Relaxed structures: Pnma PtSi(011) on Im-3m W(110)

2 cells of PtSi(011) on 11 of W(110), with [01-1] along [3-3-1]; the film is strained by +1.6% and −1.9% in the plane and +0.2% along its normal. The learned potential PET-MAD placed the film on the substrate, for up to three pairs of terminations. DFT then relaxed up to 6 Å on each side of the interface, with the rest of the substrate held and the rest of the film rigid, and the same atoms of each slab alone.

The interface (32 Pt, 32 Si and 66 W atoms), relaxed in r2SCAN+rVV10:
130
Lattice="-6.3832 2.5792 0 -4.5594 -10.3168 0 0 0 38.4" pbc="T T F"
W -6.382 -9.024 7.28
W -10.03 -6.445 7.28
W -7.294 -6.445 7.28
W -4.559 -6.445 7.28
W -8.206 -3.866 7.28
W -5.47 -3.866 7.28
W -2.735 -3.866 7.28
W -6.382 -1.287 7.28
W -3.647 -1.287 7.28
W -0.911 -1.287 7.28
W -4.559 1.292 7.28
W -4.558 -10.315 9.431
W -8.206 -7.736 9.431
W -5.47 -7.736 9.431
W -9.118 -5.157 9.431
W -6.382 -5.157 9.431
W -3.646 -5.157 9.431
W -7.294 -2.578 9.431
W -4.558 -2.578 9.431
W -1.823 -2.578 9.431
W -5.47 0.001 9.431
W -2.734 0.001 9.431
W -6.383 -9.027 11.659
W -10.031 -6.448 11.659
W -7.295 -6.448 11.659
W -4.559 -6.448 11.659
W -8.207 -3.869 11.659
W -5.471 -3.869 11.659
W -2.736 -3.869 11.659
W -6.383 -1.29 11.659
W -3.647 -1.29 11.659
W -0.912 -1.29 11.659
W -4.559 1.29 11.659
W -4.563 -10.314 13.893
W -8.211 -7.734 13.896
W -5.473 -7.732 13.902
W -9.121 -5.154 13.908
W -6.381 -5.162 13.904
W -3.649 -5.164 13.906
W -7.293 -2.583 13.904
W -4.562 -2.587 13.899
W -1.824 -2.59 13.896
W -5.471 -0.003 13.891
W -2.734 -0.001 13.889
W -6.388 -9.024 16.128
W -10.043 -6.437 16.135
W -7.301 -6.446 16.139
W -8.218 -3.881 16.142
W -5.465 -3.877 16.142
W -2.723 -3.877 16.148
W -6.374 -1.295 16.142
W -3.647 -1.296 16.105
W -0.918 -1.312 16.1
W -4.574 1.286 16.101
W -4.569 -6.45 16.171
W -8.229 -7.715 18.284
W -3.678 -5.17 18.344
W -7.271 -2.602 18.317
W -4.513 -2.498 18.323
W -0.055 -0.108 18.272
W -2.752 -0.006 18.253
W -5.452 -7.737 18.396
W -6.426 -5.199 18.355
W -9.118 -5.142 18.392
W -1.816 -2.536 18.367
W -5.44 0.002 18.389
Si -10.354 -6.596 20.225
Si -5.287 -3.901 20.212
Si -7.537 -8.893 20.327
Si -1.924 -4.275 20.318
Pt -5.883 -1.589 20.865
Pt -1.495 -0.315 20.895
Pt -8.065 -6.637 20.971
Pt -3.794 -5.527 21.207
Pt -7.532 -3.918 21.166
Pt -5.311 1.289 21.168
Pt -3.27 -2.606 21.26
Pt -5.513 -7.802 21.419
Si -3.81 -0.404 21.997
Si -7.29 0.121 22.011
Si -6.059 -5.578 22.155
Si -9.527 -5.071 22.163
Si -5.93 -9.592 23.127
Si -8.775 -7.552 23.138
Si -6.472 -2.361 23.104
Si -3.618 -4.351 23.238
Pt -8.457 -3.445 24.024
Pt -4.201 -2.192 24.009
Pt -6.214 1.684 24.012
Pt -6.492 -7.407 24.052
Pt -1.491 -3.228 24.316
Pt -3.595 0.553 24.3
Pt -3.772 -8.419 24.386
Pt -5.866 -4.579 24.373
Si -4.344 -6.25 25.2
Si -7.871 -5.689 25.189
Si -2.067 -1.079 25.191
Si -5.6 -0.524 25.181
Si -7.042 -8.185 26.237
Si -10.598 -7.659 26.23
Si -4.763 -3.026 26.237
Si -8.318 -2.501 26.23
Pt -4.761 -8.047 27.099
Pt -6.78 -4.131 27.111
Pt -2.481 -2.889 27.099
Pt -4.501 1.027 27.111
Pt -8.462 -6.512 27.39
Pt -4.144 -5.227 27.396
Pt -6.182 -1.354 27.39
Pt -1.864 -0.068 27.396
Si -6.164 -6.325 28.253
Si -9.037 -4.348 28.263
Si -3.884 -1.167 28.253
Si -6.757 0.811 28.263
Si -5.414 -8.838 29.384
Si -8.935 -8.254 29.39
Si -3.135 -3.68 29.384
Si -6.655 -3.096 29.39
Pt -9.493 -6.035 30.121
Pt -5.177 -4.83 30.134
Pt -7.213 -0.877 30.121
Pt -2.897 0.328 30.134
Pt -6.88 -7.137 30.366
Pt -8.929 -3.275 30.383
Pt -4.6 -1.979 30.366
Pt -6.649 1.884 30.383
Si -4.587 -7.019 31.177
Si -7.394 -4.925 31.195
Si -2.307 -1.861 31.177
Si -5.115 0.233 31.195

The strained slab of Pnma PtSi(011) alone (32 Pt and 32 Si atoms), relaxed in r2SCAN+rVV10:
64
Lattice="-6.3832 2.5792 0 -4.5594 -10.3168 0 0 0 24" pbc="T T F"
Si -7.447 -8.958 6.417
Si -10.304 -6.932 6.438
Si -5.167 -3.799 6.417
Si -8.024 -1.774 6.438
Pt -8.012 -6.801 7.385
Pt -3.667 -5.461 7.368
Pt -5.733 -1.642 7.385
Pt -1.387 -0.303 7.368
Pt -5.402 -7.868 7.587
Pt -7.442 -3.92 7.583
Pt -3.123 -2.709 7.587
Pt -5.162 1.238 7.583
Si -5.96 -5.645 8.273
Si -9.484 -5.082 8.28
Si -3.68 -0.487 8.273
Si -7.204 0.077 8.28
Si -5.869 -9.538 9.45
Si -8.77 -7.611 9.459
Si -3.589 -4.38 9.45
Si -6.49 -2.452 9.459
Pt -6.486 -7.413 10.34
Pt -8.506 -3.498 10.345
Pt -4.206 -2.255 10.34
Pt -6.226 1.66 10.345
Pt -3.78 -8.431 10.598
Pt -5.875 -4.639 10.595
Pt -1.5 -3.272 10.598
Pt -3.595 0.519 10.595
Si -4.36 -6.274 11.464
Si -7.891 -5.715 11.452
Si -2.08 -1.116 11.464
Si -5.611 -0.556 11.452
Si -7.07 -8.201 12.518
Si -10.626 -7.675 12.51
Si -4.791 -3.042 12.518
Si -8.346 -2.517 12.51
Pt -4.789 -8.063 13.379
Pt -6.808 -4.148 13.391
Pt -2.509 -2.905 13.379
Pt -4.529 1.011 13.391
Pt -8.489 -6.529 13.671
Pt -4.171 -5.243 13.676
Pt -6.21 -1.37 13.671
Pt -1.892 -0.085 13.676
Si -6.191 -6.341 14.533
Si -9.065 -4.364 14.543
Si -3.912 -1.183 14.533
Si -6.785 0.795 14.543
Si -5.442 -8.854 15.665
Si -8.963 -8.27 15.67
Si -3.163 -3.696 15.665
Si -6.683 -3.112 15.67
Pt -9.521 -6.051 16.401
Pt -5.205 -4.847 16.414
Pt -7.241 -0.893 16.401
Pt -2.925 0.312 16.414
Pt -6.908 -7.153 16.647
Pt -4.628 -1.995 16.647
Pt -8.957 -3.291 16.663
Pt -6.677 1.868 16.663
Si -4.615 -7.035 17.458
Si -7.422 -4.941 17.476
Si -2.335 -1.877 17.458
Si -5.143 0.217 17.476
